Relaxed structures: Fm-3m KF(100) on Pm-3m CsPbBr3(100)

5 cells of KF(100) on 2 of CsPbBr3(100), with [031] along [011]; the film is strained by −0.3% and −0.3% in the plane and +0.4% along its normal. The learned potential PET-MAD placed the film on the substrate, for up to three pairs of terminations. DFT then relaxed up to 6 Å on each side of the interface, with the rest of the substrate held and the rest of the film rigid, and the same atoms of each slab alone.

The interface (24 Br, 8 Cs, 35 F, 35 K and 8 Pb atoms), relaxed in r2SCAN+rVV10:
110
Lattice="5.8804 5.8804 0 -5.8804 5.8804 0 0 0 53.76" pbc="T T F"
Br 2.912 2.928 7.093
Br 2.912 8.808 7.093
Cs -0.006 5.877 7.743
Cs 5.874 5.877 7.743
Pb 2.93 2.939 9.988
Pb 2.93 8.819 9.988
Br -0.009 2.929 10.187
Br -2.959 5.877 10.182
Br 2.921 5.877 10.182
Br -0.009 8.809 10.187
Cs 0 0 13.062
Br -2.94 2.94 13.062
Br 2.94 2.94 13.062
Cs 0 5.88 13.062
Pb -2.94 2.94 16.002
Br 0 2.94 16.002
Pb 2.94 2.94 16.002
Br -2.94 5.88 16.002
Br 2.94 5.88 16.002
Br 0 8.821 16.002
Cs 0 0 18.942
Br -2.94 2.94 18.942
Br 2.94 2.94 18.942
Cs 0 5.88 18.942
Pb -2.94 2.94 21.883
Br 0 2.94 21.883
Pb 2.94 2.94 21.883
Br -2.94 5.88 21.883
Br 2.94 5.88 21.883
Br 0 8.821 21.883
Cs -0.007 0.123 24.596
Cs 0.205 5.888 24.644
Br 2.799 3.064 24.848
Br 2.948 8.598 24.856
Br -2.4 5.84 27.222
Br -0.063 9.478 27.384
Br -0.035 2.227 27.653
Br 2.198 5.847 27.846
Pb -3.014 8.672 27.782
Pb 2.728 8.915 27.779
F -3.51 3.903 30.137
F -2.619 7.861 30.156
K -1.169 5.284 30.38
K -4.924 6.456 30.402
K -0.127 8.823 30.622
K 2.134 4.287 30.846
K 3.501 7.471 30.803
F -0.126 2.957 30.935
F 4.617 5.198 30.927
F 0.998 6.581 30.985
K -3.643 4.098 33.297
F -1.356 5.312 33.291
F -4.761 6.451 33.276
K -2.468 7.661 33.303
K -0.119 2.943 33.416
F 2.254 4.114 33.433
K 4.625 5.306 33.437
F 3.395 7.649 33.415
F -0.12 8.831 33.362
K 1.016 6.466 33.459
F -0.117 2.943 36.027
F -3.645 4.119 36.027
K 2.235 4.119 36.027
K -1.293 5.295 36.027
F 4.587 5.295 36.027
K -4.821 6.471 36.027
F 1.059 6.471 36.027
F -2.469 7.647 36.027
K 3.411 7.647 36.027
K -0.117 8.823 36.027
K -0.117 2.943 38.675
K -3.645 4.119 38.675
F 2.235 4.119 38.675
F -1.293 5.295 38.675
K 4.587 5.295 38.675
F -4.821 6.471 38.675
K 1.059 6.471 38.675
K -2.469 7.647 38.675
F 3.411 7.647 38.675
F -0.117 8.823 38.675
F -0.117 2.943 41.323
F -3.645 4.119 41.323
K 2.235 4.119 41.323
K -1.293 5.295 41.323
F 4.587 5.295 41.323
K -4.821 6.471 41.323
F 1.059 6.471 41.323
F -2.469 7.647 41.323
K 3.411 7.647 41.323
K -0.117 8.823 41.323
K -0.108 2.95 43.972
K -3.636 4.127 43.972
F 2.238 4.124 43.983
F -1.29 5.3 43.983
K 4.596 5.303 43.972
F -4.819 6.476 43.983
K 1.068 6.479 43.972
K -2.46 7.655 43.972
F 3.414 7.652 43.983
F -0.114 8.828 43.983
F -0.118 2.941 46.599
F -3.646 4.117 46.599
K 2.235 4.118 46.623
K -1.293 5.295 46.623
F 4.586 5.293 46.599
K -4.822 6.471 46.623
F 1.058 6.47 46.599
F -2.47 7.646 46.599
K 3.411 7.647 46.623
K -0.117 8.823 46.623

The strained slab of Fm-3m KF(100) alone (35 F and 35 K atoms), relaxed in r2SCAN+rVV10:
70
Lattice="5.8804 5.8804 0 -5.8804 5.8804 0 0 0 30.24" pbc="T T F"
F -0.112 2.947 7.19
F -3.641 4.123 7.19
K 2.24 4.123 7.172
K -1.288 5.299 7.172
F 4.592 5.299 7.19
K -4.816 6.476 7.172
F 1.064 6.475 7.19
F -2.464 7.651 7.19
K 3.416 7.652 7.172
K -0.112 8.828 7.172
K -0.112 2.947 9.825
K -3.64 4.123 9.825
F 2.24 4.124 9.818
F -1.289 5.3 9.818
K 4.593 5.3 9.825
F -4.817 6.476 9.818
K 1.064 6.476 9.825
K -2.464 7.652 9.825
F 3.416 7.652 9.818
F -0.112 8.828 9.818
F -0.112 2.947 12.472
F -3.64 4.123 12.472
K 2.24 4.123 12.472
K -1.288 5.299 12.472
F 4.593 5.299 12.472
K -4.816 6.476 12.472
F 1.064 6.476 12.472
F -2.464 7.652 12.472
K 3.417 7.652 12.472
K -0.112 8.828 12.472
K -0.112 2.947 15.12
K -3.64 4.123 15.12
F 2.24 4.123 15.12
F -1.288 5.299 15.12
K 4.593 5.299 15.12
F -4.816 6.476 15.12
K 1.064 6.476 15.12
K -2.464 7.652 15.12
F 3.417 7.652 15.12
F -0.112 8.828 15.12
F -0.112 2.947 17.768
F -3.64 4.123 17.768
K 2.24 4.123 17.768
K -1.288 5.299 17.768
F 4.593 5.299 17.768
K -4.816 6.476 17.768
F 1.064 6.476 17.768
F -2.464 7.652 17.768
K 3.417 7.652 17.768
K -0.112 8.828 17.768
K -0.103 2.955 20.417
K -3.631 4.131 20.417
F 2.243 4.128 20.428
F -1.285 5.304 20.428
K 4.602 5.307 20.417
F -4.813 6.48 20.428
K 1.073 6.483 20.417
K -2.455 7.659 20.417
F 3.419 7.657 20.428
F -0.109 8.833 20.428
F -0.113 2.945 23.045
F -3.641 4.122 23.045
F 4.591 5.298 23.045
F 1.063 6.474 23.045
F -2.465 7.65 23.045
K 2.24 4.123 23.068
K -1.288 5.299 23.068
K -4.816 6.475 23.068
K 3.416 7.651 23.068
K -0.112 8.827 23.068

The interface (24 Br, 8 Cs, 35 F, 35 K and 8 Pb atoms), relaxed in r2SCAN+rVV10:
110
Lattice="5.8804 5.8804 0 -5.8804 5.8804 0 0 0 53.76" pbc="T T F"
Pb 2.93 2.936 7.119
Pb 2.93 8.816 7.119
Br -0.008 2.933 7.486
Br -2.949 5.874 7.486
Br 2.932 5.874 7.486
Br -0.008 8.814 7.486
Br 2.932 2.935 9.949
Br 2.932 8.816 9.949
Cs -0.001 5.877 9.968
Cs -0.001 11.757 9.968
Pb -2.94 2.94 12.945
Br 0 2.94 12.945
Pb 2.94 2.94 12.945
Br -2.94 5.88 12.945
Br 2.94 5.88 12.945
Br 0 8.821 12.945
Cs 0 0 15.885
Br -2.94 2.94 15.885
Br 2.94 2.94 15.885
Cs 0 5.88 15.885
Pb -2.94 2.94 18.826
Br 0 2.94 18.826
Pb 2.94 2.94 18.826
Br -2.94 5.88 18.826
Br 2.94 5.88 18.826
Br 0 8.821 18.826
Cs 0 0 21.766
Br -2.94 2.94 21.766
Br 2.94 2.94 21.766
Cs 0 5.88 21.766
Br 0.001 2.288 24.636
Br -2.372 5.94 24.721
Pb -2.888 2.985 24.782
Pb 2.895 3.018 24.787
Br 2.272 5.94 24.755
Br -0.002 9.393 24.767
Cs -5.466 5.862 27.441
Cs -0.047 6.648 27.473
Br 2.847 2.858 27.732
Br -2.852 3.108 27.713
F 0.517 11.093 30.427
F -0.515 7.428 30.495
K -0.688 1.707 30.739
K -2.946 6.351 30.661
K 1.801 8.707 30.705
K -1.832 9.808 30.65
K 0.633 5.061 30.825
F 2.916 6.303 30.797
F 1.702 2.729 30.928
F -1.756 4.064 30.904
F -2.953 6.323 33.338
K -0.604 7.487 33.314
F 1.724 8.688 33.34
F -1.746 9.841 33.315
K 0.576 11.048 33.297
F -0.611 1.609 33.37
K 1.755 2.788 33.441
K -1.783 3.975 33.434
F 0.58 5.159 33.404
K 2.931 6.32 33.39
K -0.6 1.62 36.019
F 1.752 2.796 36.019
F -1.776 3.973 36.019
K 0.576 5.149 36.019
K -2.952 6.325 36.019
F 2.928 6.325 36.019
F -0.6 7.501 36.019
K 1.752 8.677 36.019
K -1.776 9.853 36.019
F 0.576 11.029 36.019
F -0.6 1.62 38.666
K 1.752 2.796 38.666
K -1.776 3.973 38.666
F 0.576 5.149 38.666
F -2.952 6.325 38.666
K 2.928 6.325 38.666
K -0.6 7.501 38.666
F 1.752 8.677 38.666
F -1.776 9.853 38.666
K 0.576 11.029 38.666
K -0.6 1.62 41.314
F 1.752 2.796 41.314
F -1.776 3.973 41.314
K 0.576 5.149 41.314
K -2.952 6.325 41.314
F 2.928 6.325 41.314
F -0.6 7.501 41.314
K 1.752 8.677 41.314
K -1.776 9.853 41.314
F 0.576 11.029 41.314
F -0.598 1.625 43.974
K 1.761 2.804 43.963
K -1.767 3.98 43.963
F 0.579 5.154 43.974
F -2.95 6.33 43.974
K 2.937 6.332 43.963
K -0.591 7.508 43.963
F 1.755 8.682 43.974
F -1.774 9.858 43.974
K 0.585 11.037 43.963
K -0.601 1.62 46.614
F 1.751 2.795 46.591
F -1.778 3.971 46.591
K 0.575 5.148 46.614
K -2.953 6.324 46.614
F 2.927 6.323 46.591
F -0.601 7.499 46.591
K 1.751 8.676 46.614
K -1.777 9.852 46.614
F 0.575 11.027 46.591
